Relaxed structures: CuAl with Pt on 4 of 10 Cu sites and Bi on 5 of 10 Al sites

The cell and atoms relaxed within their starting symmetry. The learned potential PET-MAD chose the sites of any additives.

The crystal (Al5Bi5Cu6Pt4), relaxed in r2SCAN:
{"group": "P-1", "cell": {"a": 6.589, "b": 6.68, "c": 9.691, "alpha": 73.55, "beta": 79.48, "gamma": 66.4}, "sites": [["Al", "1e", 0.5, 0.5, 0], ["Al", "2i", 0.0004, 0.748, 0.0527], ["Al", "2i", 0.4996, 0.837, 0.1414], ["Bi", "1h", 0.5, 0.5, 0.5], ["Bi", "2i", 0.0594, 0.2482, 0.4073], ["Bi", "2i", 0.4001, 0.8567, 0.6973], ["Cu", "2i", 0.0581, 0.9882, 0.1928], ["Cu", "2i", 0.1786, 0.5742, 0.8467], ["Cu", "2i", 0.274, 0.5836, 0.2393], ["Pt", "2i", 0.1729, 0.2987, 0.7], ["Pt", "2i", 0.277, 0.2612, 0.0949]]}
